Relaxed structures: Fm-3m SrTe(100) on Fm-3m ZrO2(110)

5 cells of SrTe(100) on 6 of ZrO2(110), with [031] along [001]; the film is strained by +2.1% and −3.8% in the plane and +0.5% along its normal. The learned potential PET-MAD placed the film on the substrate, for up to three pairs of terminations. DFT then relaxed up to 6 Å on each side of the interface, with the rest of the substrate held and the rest of the film rigid, and the same atoms of each slab alone.

The interface (132 O, 30 Sr, 30 Te and 66 Zr atoms), relaxed in r2SCAN+rVV10:
258
Lattice="0 10.1614 0 -10.7778 0 0 0 0 51.2" pbc="T T F"
O -8.981 1.227 6.729
O -5.389 1.227 6.729
O -1.796 1.227 6.729
O -8.982 3.863 6.729
O -5.389 3.863 6.729
O -1.797 3.863 6.729
O -8.981 6.308 6.729
O -5.389 6.308 6.729
O -1.796 6.308 6.729
O -8.982 8.944 6.729
O -5.389 8.944 6.729
O -1.797 8.944 6.729
Zr -7.184 5.079 6.992
Zr -3.592 5.079 6.992
Zr 0.001 5.079 6.992
Zr -7.184 10.16 6.992
Zr -3.592 10.16 6.992
Zr 0.001 10.16 6.992
Zr -8.98 2.539 8.383
Zr -5.387 2.539 8.383
Zr -1.795 2.539 8.383
Zr -8.98 7.62 8.383
Zr -5.387 7.62 8.383
Zr -1.795 7.62 8.383
O -7.184 1.272 8.566
O -3.592 1.272 8.566
O 0.001 1.272 8.566
O -10.776 3.796 8.565
O -7.184 3.796 8.565
O -3.591 3.796 8.565
O -7.184 6.353 8.566
O -3.592 6.353 8.566
O 0.001 6.353 8.566
O -10.776 8.877 8.565
O -7.184 8.877 8.565
O -3.591 8.877 8.565
Zr -7.186 0 10.432
Zr -3.593 0 10.432
Zr 0 0 10.432
O -8.981 1.271 10.359
O -5.388 1.271 10.359
O -1.796 1.271 10.359
O -8.981 3.819 10.359
O -5.389 3.819 10.359
O -1.796 3.819 10.359
Zr -7.186 5.081 10.432
Zr -3.593 5.081 10.432
Zr 0 5.081 10.432
O -8.981 6.352 10.359
O -5.388 6.352 10.359
O -1.796 6.352 10.359
O -8.981 8.9 10.359
O -5.389 8.9 10.359
O -1.796 8.9 10.359
O -7.185 1.27 12.148
O -3.593 1.27 12.148
O 0 1.27 12.148
Zr -8.982 2.54 12.148
Zr -5.389 2.54 12.148
Zr -1.796 2.54 12.148
O -7.185 3.811 12.148
O -3.593 3.811 12.148
O 0 3.811 12.148
O -7.185 6.351 12.148
O -3.593 6.351 12.148
O 0 6.351 12.148
Zr -8.982 7.621 12.148
Zr -5.389 7.621 12.148
Zr -1.796 7.621 12.148
O -7.185 8.891 12.148
O -3.593 8.891 12.148
O 0 8.891 12.148
Zr -7.185 0 13.944
Zr -3.593 0 13.944
Zr 0 0 13.944
O -8.982 1.27 13.944
O -5.389 1.27 13.944
O -1.796 1.27 13.944
O -8.982 3.811 13.944
O -5.389 3.811 13.944
O -1.796 3.811 13.944
Zr -7.185 5.081 13.944
Zr -3.593 5.081 13.944
Zr 0 5.081 13.944
O -8.982 6.351 13.944
O -5.389 6.351 13.944
O -1.796 6.351 13.944
O -8.982 8.891 13.944
O -5.389 8.891 13.944
O -1.796 8.891 13.944
O -7.185 1.27 15.74
O -3.593 1.27 15.74
O 0 1.27 15.74
Zr -8.982 2.54 15.74
Zr -5.389 2.54 15.74
Zr -1.796 2.54 15.74
O -7.185 3.811 15.74
O -3.593 3.811 15.74
O 0 3.811 15.74
O -7.185 6.351 15.74
O -3.593 6.351 15.74
O 0 6.351 15.74
Zr -8.982 7.621 15.74
Zr -5.389 7.621 15.74
Zr -1.796 7.621 15.74
O -7.185 8.891 15.74
O -3.593 8.891 15.74
O 0 8.891 15.74
Zr -7.185 0 17.537
Zr -3.593 0 17.537
Zr 0 0 17.537
O -8.982 1.27 17.537
O -5.389 1.27 17.537
O -1.796 1.27 17.537
O -8.982 3.811 17.537
O -5.389 3.811 17.537
O -1.796 3.811 17.537
Zr -7.185 5.081 17.537
Zr -3.593 5.081 17.537
Zr 0 5.081 17.537
O -8.982 6.351 17.537
O -5.389 6.351 17.537
O -1.796 6.351 17.537
O -8.982 8.891 17.537
O -5.389 8.891 17.537
O -1.796 8.891 17.537
O -7.185 1.27 19.333
O -3.593 1.27 19.333
O 0 1.27 19.333
Zr -8.982 2.54 19.333
Zr -5.389 2.54 19.333
Zr -1.796 2.54 19.333
O -7.185 3.811 19.333
O -3.593 3.811 19.333
O 0 3.811 19.333
O -7.185 6.351 19.333
O -3.593 6.351 19.333
O 0 6.351 19.333
Zr -8.982 7.621 19.333
Zr -5.389 7.621 19.333
Zr -1.796 7.621 19.333
O -7.185 8.891 19.333
O -3.593 8.891 19.333
O 0 8.891 19.333
O -1.877 1.022 21.002
O -9.007 3.757 21.009
O -5.355 6.122 20.957
O -1.783 6.108 21.005
O -8.95 8.834 21.036
Zr -3.568 10.097 21.045
O -5.28 1.1 21.141
Zr -0.062 5.018 21.063
Zr -7.144 5.083 21.098
Zr -3.571 5.12 21.115
Zr -7.141 10.148 21.13
Zr -0.096 10.158 21.116
O -8.953 1.186 21.161
O -5.499 8.712 21.186
O -5.462 3.639 21.264
O -1.621 3.569 21.268
O -9.108 6.288 21.256
O -1.77 8.671 21.251
O -7.082 6.551 22.731
O -0.128 1.527 22.766
Zr -8.951 2.528 22.756
O -3.623 6.615 22.819
Zr -9.088 7.671 22.825
O -7.02 1.405 22.911
O -7.447 4.007 22.96
O -3.461 4.073 22.963
O -10.599 9.148 22.988
O -3.684 9.201 22.979
Zr -5.345 2.655 23.129
Zr -5.402 7.81 23.126
O -7.469 9.082 23.088
O -10.47 4.055 23.185
O -0.248 6.636 23.292
Zr -1.659 2.962 23.407
Zr -1.897 7.946 23.368
O -3.52 1.646 23.47
O -8.928 1.6 24.521
O -5.441 4.044 24.53
Zr -7.134 5.34 24.468
Zr -10.705 0.414 24.567
Zr -3.687 5.377 24.587
O -8.82 6.71 24.584
O -1.789 9.56 24.601
Zr -7.36 0.183 24.724
O -5.479 9.117 24.673
Zr -3.842 0.143 24.785
Zr -10.395 5.362 24.841
O -5.469 6.522 24.771
O -1.707 4.507 24.851
O -1.111 1.976 25.119
O -2.707 7.09 25.121
O -5.613 1.329 25.235
O -9.184 9.481 25.419
O -8.675 4.491 25.538
Sr -1.392 3.096 27.282
Te -2.683 0.194 27.644
Te -4.532 4.33 27.602
Sr -3.478 7.324 27.568
Te -0.28 6.17 27.656
Te -6.677 8.251 27.719
Sr -5.765 1.329 27.82
Sr -9.722 9.117 27.778
Te -8.967 2.032 27.886
Sr -7.949 5.079 27.913
Te -1.382 3.157 30.97
Sr -4.545 4.221 31.049
Te -3.493 7.258 31.015
Sr -2.47 0.143 31.068
Te -5.681 1.184 31.109
Sr -8.962 2.121 31.12
Te -7.826 5.195 31.129
Sr -0.311 6.177 31.095
Sr -6.734 8.269 31.056
Te -10.027 9.215 31.09
Te -2.449 0.12 34.41
Sr -5.682 1.136 34.41
Te -8.915 2.152 34.41
Sr -1.371 3.169 34.41
Te -4.604 4.185 34.41
Sr -7.838 5.201 34.41
Te -0.293 6.217 34.41
Sr -3.526 7.233 34.41
Te -6.76 8.249 34.41
Sr -9.993 9.265 34.41
Sr -2.449 0.12 37.767
Te -5.682 1.136 37.767
Sr -8.915 2.152 37.767
Te -1.371 3.169 37.767
Sr -4.604 4.185 37.767
Te -7.838 5.201 37.767
Sr -0.293 6.217 37.767
Te -3.526 7.233 37.767
Sr -6.76 8.249 37.767
Te -9.993 9.265 37.767
Te -2.444 0.123 41.079
Sr -5.673 1.136 41.124
Te -8.91 2.155 41.079
Sr -1.362 3.169 41.124
Te -4.599 4.187 41.079
Sr -7.829 5.201 41.124
Te -0.288 6.22 41.079
Sr -3.518 7.233 41.124
Te -6.755 8.252 41.079
Sr -9.984 9.265 41.124
Sr -2.441 0.121 44.343
Sr -8.907 2.153 44.343
Sr -4.596 4.186 44.343
Sr -0.285 6.218 44.343
Sr -6.752 8.25 44.343
Te -5.674 1.138 44.477
Te -1.363 3.171 44.477
Te -7.83 5.203 44.477
Te -3.519 7.235 44.477
Te -9.986 9.267 44.477

The strained slab of Fm-3m SrTe(100) alone (30 Sr and 30 Te atoms), relaxed in r2SCAN+rVV10:
60
Lattice="0 10.1614 0 -10.7778 0 0 0 0 30.24" pbc="T T F"
Te -2.475 0.106 6.732
Te -8.941 2.138 6.732
Te -4.63 4.17 6.732
Te -0.319 6.202 6.732
Te -6.786 8.235 6.732
Sr -5.707 1.121 6.867
Sr -1.396 3.153 6.867
Sr -7.863 5.185 6.867
Sr -3.552 7.218 6.867
Sr -10.019 9.25 6.867
Sr -2.478 0.104 10.085
Te -5.712 1.121 10.129
Sr -8.944 2.136 10.085
Te -1.4 3.154 10.129
Sr -4.633 4.169 10.085
Te -7.867 5.186 10.129
Sr -0.322 6.201 10.085
Te -3.556 7.218 10.129
Sr -6.789 8.233 10.085
Te -10.023 9.25 10.129
Te -2.482 0.105 13.441
Sr -5.715 1.121 13.441
Te -8.949 2.137 13.441
Sr -1.404 3.153 13.441
Te -4.638 4.169 13.441
Sr -7.871 5.186 13.441
Te -0.327 6.202 13.441
Sr -3.56 7.218 13.441
Te -6.793 8.234 13.441
Sr -10.027 9.25 13.441
Sr -2.482 0.105 16.798
Te -5.715 1.121 16.798
Sr -8.949 2.137 16.798
Te -1.404 3.153 16.798
Sr -4.638 4.169 16.798
Te -7.871 5.186 16.798
Sr -0.327 6.202 16.798
Te -3.56 7.218 16.798
Sr -6.793 8.234 16.798
Te -10.027 9.25 16.798
Te -2.477 0.107 20.11
Te -8.944 2.139 20.11
Te -4.632 4.172 20.11
Te -0.321 6.204 20.11
Te -6.788 8.236 20.11
Sr -5.707 1.121 20.155
Sr -1.396 3.153 20.155
Sr -7.862 5.185 20.155
Sr -3.551 7.218 20.155
Sr -10.018 9.25 20.155
Sr -2.474 0.106 23.373
Sr -8.941 2.138 23.373
Sr -4.629 4.17 23.373
Sr -0.318 6.202 23.373
Sr -6.785 8.235 23.373
Te -5.708 1.123 23.508
Te -1.397 3.155 23.508
Te -7.863 5.188 23.508
Te -3.552 7.22 23.508
Te -10.019 9.252 23.508
